Relaxed crystal structures

Ag2HgSnTeS3 (Cm), relaxed in r2SCAN:
{"group": "Cm", "cell": {"a": 8.496, "b": 8.22, "c": 7.386, "beta": 124.28}, "sites": [["Ag", "4b", 0, 0.2099, 0], ["Hg", "2a", 0.4689, 0, 0.4714], ["Sn", "2a", 0.9598, 0, 0.4643], ["Te", "2a", 0.3508, 0, 0.7523], ["S", "2a", 0.8411, 0, 0.6952], ["S", "4b", 0.3565, 0.2626, 0.2244]]}

Ag2HgSnTeS3 (P1), relaxed in r2SCAN:
{"group": "P1", "cell": {"a": 5.978, "b": 6.095, "c": 7.22, "alpha": 65.64, "beta": 65.73, "gamma": 89.37}, "sites": [["Ag", "1a", 0.991, 0.991, 0.98], ["Ag", "1a", 0.6851, 0.267, 0.5452], ["Hg", "1a", 0.246, 0.7436, 0.5052], ["Sn", "1a", 0.5066, 0.5163, 0.9992], ["Te", "1a", 0.0951, 0.1435, 0.2572], ["S", "1a", 0.6204, 0.6289, 0.24], ["S", "1a", 0.3823, 0.8594, 0.7585], ["S", "1a", 0.8542, 0.3884, 0.7652]]}

Ag2HgSnTeS3 (P1), relaxed in HSEsol:
{"group": "P1", "cell": {"a": 5.913, "b": 6.021, "c": 7.138, "alpha": 65.62, "beta": 65.67, "gamma": 89.29}, "sites": [["Ag", "1a", 0.991, 0.991, 0.98], ["Ag", "1a", 0.7026, 0.2655, 0.5405], ["Hg", "1a", 0.2557, 0.7441, 0.5079], ["Sn", "1a", 0.5123, 0.5177, 0.9987], ["Te", "1a", 0.1057, 0.1411, 0.2535], ["S", "1a", 0.6245, 0.6272, 0.2421], ["S", "1a", 0.3879, 0.8628, 0.7583], ["S", "1a", 0.8633, 0.3933, 0.7626]]}

Ag2HgSnTeS3 (Cm), relaxed in HSEsol:
{"group": "Cm", "cell": {"a": 8.4, "b": 8.123, "c": 7.309, "beta": 124.33}, "sites": [["Ag", "4b", 0, 0.2154, 0], ["Hg", "2a", 0.48, 0, 0.4703], ["Sn", "2a", 0.9656, 0, 0.4657], ["Te", "2a", 0.3564, 0, 0.7471], ["S", "2a", 0.8486, 0, 0.6989], ["S", "4b", 0.359, 0.2617, 0.226]]}
